Relaxed crystal structures

Tc2As3 (P-1), relaxed in r2SCAN:
{"group": "P-1", "cell": {"a": 6.654, "b": 6.635, "c": 8.006, "alpha": 95.52, "beta": 101.72, "gamma": 104.57}, "sites": [["Tc", "2i", 0.0301, 0.3634, 0.3649], ["Tc", "2i", 0.1314, 0.0726, 0.8662], ["Tc", "2i", 0.4144, 0.9246, 0.1426], ["Tc", "2i", 0.4102, 0.6254, 0.625], ["As", "2i", 0.0453, 0.7069, 0.9641], ["As", "2i", 0.128, 0.3468, 0.6789], ["As", "2i", 0.2369, 0.0925, 0.3487], ["As", "2i", 0.2645, 0.9351, 0.6156], ["As", "2i", 0.3589, 0.6263, 0.315], ["As", "2i", 0.4668, 0.3085, 0.0485]]}

Zr2TiRu3As3 (Amm2), relaxed in r2SCAN:
{"group": "Amm2", "cell": {"a": 3.884, "b": 11.207, "c": 6.584}, "sites": [["Ti", "2b", 0.5, 0, 0.582], ["Zr", "4e", 0.5, 0.2944, 0.7192], ["Ru", "2a", 0, 0, 0.2513], ["Ru", "4d", 0, 0.1243, 0.8879], ["As", "4d", 0, 0.3386, 0.0143], ["As", "2b", 0.5, 0, 0.9849]]}

TiMoAs (P-62m), relaxed in r2SCAN:
{"group": "P-62m", "cell": {"a": 6.92, "c": 3.36}, "sites": [["Ti", "3g", 0.5995, 0, 0.5], ["Mo", "3f", 0.2617, 0, 0], ["As", "2c", "1/3", "2/3", 0], ["As", "1b", 0, 0, 0.5]]}

Ti3Ru2RhAs3 (Amm2), relaxed in r2SCAN:
{"group": "Amm2", "cell": {"a": 3.812, "b": 11.048, "c": 6.389}, "sites": [["Ti", "2b", 0.5, 0, 0.582], ["Ti", "4e", 0.5, 0.2882, 0.6976], ["Rh", "2a", 0, 0, 0.243], ["Ru", "4d", 0, 0.1243, 0.8644], ["As", "4d", 0, 0.3334, -0.0096], ["As", "2b", 0.5, 0, -0.0068]]}

TiNb2Ru3As3 (Imm2), relaxed in r2SCAN:
{"group": "Imm2", "cell": {"a": 4.176, "b": 12.569, "c": 5.912}, "sites": [["Ti", "2a", 0, 0, 0], ["Nb", "4d", 0, 0.3329, 0], ["As", "2a", 0, 0, 0.4989], ["As", "4d", 0, 0.3361, 0.4994], ["Ru", "2b", 0, 0.5, 0.2469], ["Ru", "4d", 0, 0.167, 0.2513]]}

TiRuAs (Pnma), relaxed in r2SCAN:
{"group": "Pnma", "cell": {"a": 6.273, "b": 3.916, "c": 7.3}, "sites": [["Ti", "4c", 0.0279, 0.25, 0.6847], ["Ru", "4c", 0.1532, 0.25, 0.0578], ["As", "4c", 0.7623, 0.25, 0.1237]]}
